Relaxed structures from a DFT study of the reaction Hf* + 2 BCl3(g) → [2 B in Hf's place, with 2 Cl adsorbed]* + HfCl4(g) at a top Hf atom (originally bonded to 6 O) on bare monoclinic HfO2(-111)

They can include metastable forms and reference structures, such as a clean host or a free molecule. Learned potentials proposed many of the starting structures, and made any amorphous part.

A slab (B2Cl2Hf35O72), relaxed in r2SCAN+rVV10 with the first 36 atoms held:
111
Lattice="11.8704 0 0 -4.9449 11.0328 0 0 0 27.5" pbc="T T F"
O 7.925 3.174 6
O 2.319 6.852 6
O -3.286 10.529 6
O 10.59 0.415 6.448
O 4.985 4.093 6.448
O -0.62 7.771 6.448
O 4.385 0.5 6.553
O -1.22 4.177 6.553
O 5.045 7.855 6.553
O 8.164 0.628 6.949
Hf 9.442 2.306 6.904
O 2.559 4.306 6.949
Hf 3.837 5.984 6.904
O -3.046 7.983 6.949
Hf -1.768 9.662 6.904
O 1.771 1.988 7.136
O 8.036 5.665 7.136
O 2.431 9.343 7.136
Hf 3.791 2.556 7.16
Hf -1.815 6.234 7.16
Hf 4.451 9.911 7.16
Hf 6.25 0.095 7.445
Hf 0.579 0.316 7.425
Hf 0.645 3.773 7.445
Hf 6.844 3.994 7.425
Hf 6.91 7.45 7.445
Hf 1.239 7.671 7.425
O 5.826 2.099 7.943
O 0.221 5.776 7.943
O 6.486 9.454 7.943
O -0.571 2.208 8.154
O 5.695 5.886 8.154
O 0.089 9.564 8.154
O 8.513 3.061 8.492
O 2.908 6.738 8.492
O -2.697 10.416 8.492
O 3.732 2.933 9.122
O -1.867 6.572 9.13
O 4.388 10.233 9.13
O 6.636 0.18 9.495
O 1.033 3.858 9.5
O 7.307 7.527 9.503
O 0.246 0.272 9.71
O 6.493 3.95 9.743
O 0.89 7.632 9.727
Hf 5.497 2.034 10.03
Hf -0.107 5.708 10.041
Hf 6.136 9.373 10.015
O 4.206 0.435 10.124
O -1.364 4.09 10.233
O 4.883 7.778 10.191
Hf -0.324 2.233 10.264
Hf 5.996 5.921 10.319
Hf 0.389 9.603 10.281
Hf -2.654 10.883 10.44
O 9.626 1.649 10.466
Hf 8.537 3.508 10.515
Hf 2.929 7.229 10.51
O 4.062 5.355 10.61
O -1.559 9.032 10.624
Hf 2.752 3.82 10.731
Hf -2.845 7.414 10.741
Hf 8.348 0.102 10.76
O 1.741 1.861 11.047
O 2.443 9.205 11.048
O 8.078 5.489 11.089
O 7.236 1.928 11.266
O 1.627 5.623 11.287
O -3.984 9.308 11.272
O 4.388 2.808 11.606
O -1.112 6.54 11.622
O 5.21 10.267 11.612
O 0.441 10.237 12.242
O 6.106 6.51 12.299
O -0.417 2.359 12.354
O 9.144 3.397 12.634
O 3.322 7.26 12.615
O -2.368 11.003 12.553
O -3.135 7.416 12.845
O 8.014 0.031 12.85
O 2.276 3.727 12.875
Hf 1.532 1.706 13.117
O 6.527 3.846 13.091
O 0.881 7.6 13.109
B 10.342 2.682 13.289
Hf 2.149 9.192 13.348
Hf -3.571 9.407 13.312
Hf 7.7 5.482 13.388
Hf 2.114 5.784 13.434
Hf 7.659 2.056 13.461
Hf 4.53 3.248 13.521
Hf -1.047 7.215 13.511
Hf 5.236 10.551 13.556
O 0.365 0.178 13.841
O 6.456 8.83 13.833
Hf -0.455 10.918 13.85
O 9.725 1.49 13.852
O 5.721 1.553 13.864
O 4.092 5.188 13.936
Hf 5.083 7.171 13.916
O -1.689 9.089 14.182
O 3.239 1.725 14.271
O -0.904 3.452 14.347
O -2.133 5.563 14.287
O 0.149 5.579 14.311
O 4.037 9.11 14.253
B -0.982 4.778 14.371
O 0.992 9.955 14.748
O 6.628 6.248 14.788
Cl 2.64 6.954 15.615
Cl 7.847 3.125 15.654

A slab (B2Cl2Hf35O72), relaxed in r2SCAN+rVV10 with the first 36 atoms held:
111
Lattice="11.8704 0 0 -4.9449 11.0328 0 0 0 27.5" pbc="T T F"
O 7.925 3.174 6
O 2.319 6.852 6
O -3.286 10.529 6
O 10.59 0.415 6.448
O 4.985 4.093 6.448
O -0.62 7.771 6.448
O 4.385 0.5 6.553
O -1.22 4.177 6.553
O 5.045 7.855 6.553
O 8.164 0.628 6.949
Hf 9.442 2.306 6.904
O 2.559 4.306 6.949
Hf 3.837 5.984 6.904
O -3.046 7.983 6.949
Hf -1.768 9.662 6.904
O 1.771 1.988 7.136
O 8.036 5.665 7.136
O 2.431 9.343 7.136
Hf 3.791 2.556 7.16
Hf -1.815 6.234 7.16
Hf 4.451 9.911 7.16
Hf 6.25 0.095 7.445
Hf 0.579 0.316 7.425
Hf 0.645 3.773 7.445
Hf 6.844 3.994 7.425
Hf 6.91 7.45 7.445
Hf 1.239 7.671 7.425
O 5.826 2.099 7.943
O 0.221 5.776 7.943
O 6.486 9.454 7.943
O -0.571 2.208 8.154
O 5.695 5.886 8.154
O 0.089 9.564 8.154
O 8.513 3.061 8.492
O 2.908 6.738 8.492
O -2.697 10.416 8.492
O 3.723 2.924 9.122
O -1.862 6.566 9.123
O 4.397 10.266 9.132
O 6.64 0.168 9.493
O 1.027 3.851 9.501
O 7.3 7.549 9.491
O 0.239 0.281 9.712
O 0.895 7.628 9.736
O 6.479 3.948 9.753
Hf 5.498 2.031 10.034
Hf -0.103 5.703 10.043
Hf 6.135 9.379 10.009
O 4.213 0.432 10.142
O 4.875 7.786 10.179
Hf -0.325 2.242 10.27
O -1.362 4.085 10.272
Hf 5.985 5.932 10.289
Hf 0.4 9.601 10.283
Hf -2.649 10.879 10.433
Hf 2.927 7.224 10.516
O 9.649 1.67 10.571
Hf 8.518 3.523 10.551
O 4.052 5.357 10.594
O -1.555 9.033 10.599
Hf 2.761 3.815 10.735
Hf -2.842 7.43 10.714
Hf 8.345 0.105 10.78
O 8.047 5.533 11.018
O 1.738 1.849 11.05
O 2.46 9.205 11.052
O 7.217 1.911 11.251
O 1.622 5.603 11.293
O -3.979 9.316 11.265
O 4.398 2.828 11.611
O -1.118 6.54 11.609
O 5.208 10.244 11.615
O 6.082 6.466 12.282
O 0.447 10.172 12.252
O -0.311 2.462 12.473
O -2.325 10.973 12.546
O 8.803 3.595 12.637
O 3.316 7.242 12.615
O -3.132 7.404 12.812
O 8.04 0.025 12.878
O 2.313 3.698 12.89
Hf 1.617 1.66 13.125
O 0.875 7.575 13.13
O 6.431 3.843 13.32
Hf 7.712 5.447 13.288
Hf -3.559 9.385 13.305
Hf 2.115 5.771 13.441
Hf 2.158 9.164 13.358
Hf 7.648 2.082 13.483
B 10.64 2.518 13.521
Hf -1.055 7.186 13.502
Hf 4.498 3.23 13.552
Hf 5.234 10.49 13.555
O 0.378 0.172 13.817
O 5.689 1.506 13.753
O 9.798 1.475 13.778
O 6.467 8.811 13.816
Hf 5.108 7.11 13.929
Hf -0.432 10.884 13.861
O 4.068 5.191 13.982
O 0.13 5.488 14.23
O -1.695 9.049 14.188
O 3.241 1.68 14.332
O -2.149 5.555 14.322
O 4.046 9.059 14.267
B -1.02 4.757 14.4
O -1.006 3.417 14.54
O 6.673 6.229 14.756
O 1.009 9.93 14.762
Cl 2.539 6.935 15.633
Cl 7.805 2.536 15.835

A slab (B2Cl2Hf35O72), relaxed in r2SCAN+rVV10 with the first 36 atoms held:
111
Lattice="11.8704 0 0 -4.9449 11.0328 0 0 0 27.5" pbc="T T F"
O 7.925 3.174 6
O 2.319 6.852 6
O -3.286 10.529 6
O 10.59 0.415 6.448
O 4.985 4.093 6.448
O -0.62 7.771 6.448
O 4.385 0.5 6.553
O -1.22 4.177 6.553
O 5.045 7.855 6.553
O 8.164 0.628 6.949
Hf 9.442 2.306 6.904
O 2.559 4.306 6.949
Hf 3.837 5.984 6.904
O -3.046 7.983 6.949
Hf -1.768 9.662 6.904
O 1.771 1.988 7.136
O 8.036 5.665 7.136
O 2.431 9.343 7.136
Hf 3.791 2.556 7.16
Hf -1.815 6.234 7.16
Hf 4.451 9.911 7.16
Hf 6.25 0.095 7.445
Hf 0.579 0.316 7.425
Hf 0.645 3.773 7.445
Hf 6.844 3.994 7.425
Hf 6.91 7.45 7.445
Hf 1.239 7.671 7.425
O 5.826 2.099 7.943
O 0.221 5.776 7.943
O 6.486 9.454 7.943
O -0.571 2.208 8.154
O 5.695 5.886 8.154
O 0.089 9.564 8.154
O 8.513 3.061 8.492
O 2.908 6.738 8.492
O -2.697 10.416 8.492
O 3.726 2.912 9.138
O -1.875 6.576 9.131
O 4.389 10.219 9.111
O 6.627 0.2 9.491
O 1.037 3.845 9.511
O 7.307 7.497 9.496
O 0.242 0.279 9.709
O 6.502 3.948 9.744
O 0.886 7.624 9.725
Hf 5.461 2.029 10.02
Hf -0.111 5.721 10.036
Hf 6.177 9.356 10.026
O 4.196 0.434 10.168
O -1.36 4.09 10.226
O 4.892 7.774 10.213
Hf -0.325 2.224 10.275
Hf 5.992 5.918 10.307
Hf 0.391 9.604 10.281
O 9.604 1.664 10.457
Hf 8.56 3.539 10.491
Hf 2.932 7.215 10.503
Hf -2.682 10.837 10.481
O 4.049 5.341 10.576
O -1.532 9.026 10.618
Hf 8.368 0.07 10.693
Hf 2.748 3.812 10.761
Hf -2.854 7.456 10.767
O 2.448 9.189 11.012
O 1.738 1.839 11.081
O 8.075 5.495 11.111
O -3.97 9.287 11.225
O 7.22 1.952 11.281
O 1.63 5.612 11.291
O -1.124 6.534 11.613
O 5.2 10.302 11.55
O 4.459 2.858 11.65
O 0.496 10.273 12.234
O 6.059 6.391 12.308
O -0.47 2.335 12.373
O 9.128 3.397 12.631
O 3.334 7.246 12.612
O -2.412 10.955 12.623
O 3.091 11.023 12.777
O 2.252 3.706 12.882
O -3.13 7.451 12.881
Hf 1.516 1.679 13.135
O 0.904 7.568 13.102
Hf 7.642 1.981 13.281
B 10.299 2.675 13.31
Hf 2.16 9.168 13.332
Hf 7.695 5.567 13.373
Hf 2.116 5.763 13.438
O 6.63 3.814 13.459
Hf -1.029 7.18 13.501
Hf 5.217 10.545 13.501
Hf 4.547 3.227 13.584
O 6.364 8.796 13.551
Hf -3.572 9.407 13.612
O 0.274 0.2 13.783
O 9.611 1.513 13.923
O 4.085 5.156 13.948
Hf 5.065 7.195 13.916
Hf -0.429 10.879 13.857
O 5.792 1.546 13.985
O -1.481 9.053 14.057
O 3.272 1.712 14.257
O -2.147 5.538 14.315
O 0.151 5.53 14.305
O 4.03 9.128 14.271
O -0.951 3.424 14.383
B -0.995 4.756 14.386
O 1.057 9.954 14.741
O 6.639 6.324 14.792
Cl 2.664 6.939 15.612
Cl -3.664 9.349 16.017
